Relaxed structures from a DFT study of Co at the coincidence interface of Ru(0001) with N-terminated wurtzite AlN(000-1)

They can include metastable forms and reference structures, such as a clean host or a free molecule. Learned potentials proposed many of the starting structures, and made any amorphous part.

A slab (Al36CoN36Ru83, net moment 7.8 μB), relaxed in r2SCAN with the first 30 atoms held:
156
Lattice="8.1129 4.684 0 -8.1129 4.684 0 0 0 36.14" pbc="T T F"
N 0.907 1.561 13.848
N -1.787 3.129 13.848
N 3.621 3.129 13.848
N -4.502 4.696 13.848
N 0.906 4.696 13.848
N 6.315 4.696 13.848
N -1.798 6.245 13.848
N 3.611 6.245 13.848
N 0.917 7.813 13.848
Al -2.706 1.585 14.47
Al 2.703 1.585 14.47
Al -5.38 3.128 14.47
Al 0.029 3.128 14.47
Al -2.706 4.672 14.47
Al 2.702 4.672 14.47
Al -0.001 6.269 14.47
Al -2.675 7.812 14.47
Al -0.002 9.356 14.47
Ru -3.597 3.128 16.94
Ru 1.811 3.128 16.94
Ru -0.893 7.812 16.94
Ru 0.455 0.797 16.967
Ru -0.9 3.12 16.967
Ru 4.509 3.12 16.967
Ru -4.939 5.469 16.967
Ru -2.249 5.481 16.967
Ru 0.47 5.468 16.967
Ru 3.16 5.481 16.967
Ru 5.879 5.468 16.967
Ru 1.804 7.804 16.967
N 0.009 0.006 6.502
N -2.695 4.69 6.502
N 2.713 4.69 6.503
N -2.696 1.567 6.648
N 2.713 1.567 6.648
N -5.4 3.129 6.647
N 0.009 3.129 6.647
N 5.417 3.129 6.647
N 0.009 6.251 6.648
Al 0.874 1.505 6.974
Al -1.83 3.191 6.974
Al 3.578 3.191 6.974
Al -4.426 4.69 6.974
Al 0.982 4.69 6.974
Al 6.391 4.69 6.974
Al -1.831 6.189 6.974
Al 3.578 6.189 6.974
Al 0.874 7.875 6.974
N 0.917 1.579 8.921
N -1.787 3.116 8.921
N 3.622 3.117 8.921
N -4.512 4.69 8.921
N 0.896 4.69 8.921
N 6.305 4.69 8.921
N -1.787 6.263 8.921
N 3.621 6.263 8.921
N 0.917 7.801 8.921
Al 0.008 0.006 9.43
Al -2.696 4.689 9.43
Al 2.713 4.69 9.429
Al -2.696 1.568 9.467
Al 2.713 1.568 9.467
Al -5.399 3.129 9.467
Al 0.009 3.129 9.467
Al 5.418 3.129 9.467
Al 0.008 6.252 9.467
N 0.007 0.004 11.364
N -2.697 1.569 11.384
N 2.712 1.569 11.383
N -5.398 3.128 11.383
N 0.011 3.128 11.383
N 5.419 3.128 11.384
N -2.697 4.688 11.364
N 2.712 4.688 11.364
N 0.008 6.253 11.383
Al 0.908 1.562 11.928
Al -1.792 3.131 11.928
Al 3.617 3.131 11.928
Al -4.498 4.693 11.928
Al 0.91 4.693 11.928
Al 6.319 4.693 11.928
Al -1.797 6.246 11.928
Al 3.612 6.246 11.928
Al 0.913 7.815 11.928
Ru -0.892 1.567 19.046
Ru 1.835 1.572 19.04
Ru -4.957 3.887 19.043
Ru -2.26 3.928 19.043
Ru 0.453 3.887 19.04
Ru 3.148 3.927 19.04
Ru 5.861 3.888 19.043
Ru -3.596 6.251 19.046
Ru -0.87 6.255 19.043
Ru 1.812 6.251 19.046
Ru 4.54 6.255 19.043
Ru 0.445 8.611 19.043
Ru 0.465 0.794 21.16
Ru -3.597 3.128 21.16
Ru -0.902 3.128 21.159
Ru 1.812 3.128 21.168
Ru 4.505 3.129 21.159
Ru -4.946 5.462 21.159
Ru -2.239 5.478 21.162
Ru 0.463 5.462 21.159
Ru 3.169 5.478 21.159
Ru 5.872 5.462 21.162
Ru -0.893 7.812 21.16
Ru 1.802 7.813 21.162
Ru -0.894 1.566 23.313
Ru 1.813 1.566 23.307
Ru -4.951 3.906 23.306
Ru -2.249 3.91 23.306
Ru 0.457 3.907 23.306
Ru 3.162 3.91 23.307
Ru 5.868 3.907 23.305
Ru 1.81 6.25 23.313
Ru -3.599 6.25 23.313
Ru -0.893 6.252 23.306
Ru 4.517 6.252 23.306
Ru 0.457 8.592 23.306
Ru 0.46 0.783 25.444
Ru -3.598 3.129 25.445
Ru -0.893 3.13 25.444
Ru 1.811 3.128 25.448
Ru 4.517 3.131 25.445
Ru -4.952 5.469 25.444
Ru 0.456 5.47 25.444
Ru 3.165 5.468 25.445
Ru -0.893 7.812 25.444
Ru -2.246 5.469 25.451
Ru 5.867 5.471 25.451
Ru 1.812 7.812 25.451
Ru -0.888 1.57 27.574
Ru 1.813 1.58 27.562
Ru -4.947 3.908 27.586
Ru -2.246 3.911 27.585
Ru 0.471 3.903 27.562
Ru 3.154 3.904 27.564
Ru 5.873 3.91 27.585
Ru 1.813 6.247 27.574
Ru -3.6 6.255 27.574
Ru -0.892 6.253 27.586
Ru 4.52 6.254 27.585
Ru 0.46 8.591 27.585
Ru 0.464 0.779 29.617
Ru -3.596 3.13 29.623
Ru -0.897 3.137 29.617
Co 1.816 3.131 29.597
Ru 4.525 3.138 29.619
Ru -4.957 5.473 29.618
Ru -2.246 5.474 29.628
Ru 0.458 5.461 29.618
Ru 3.176 5.474 29.619
Ru 5.873 5.472 29.628
Ru -0.891 7.813 29.624
Ru 1.813 7.81 29.627
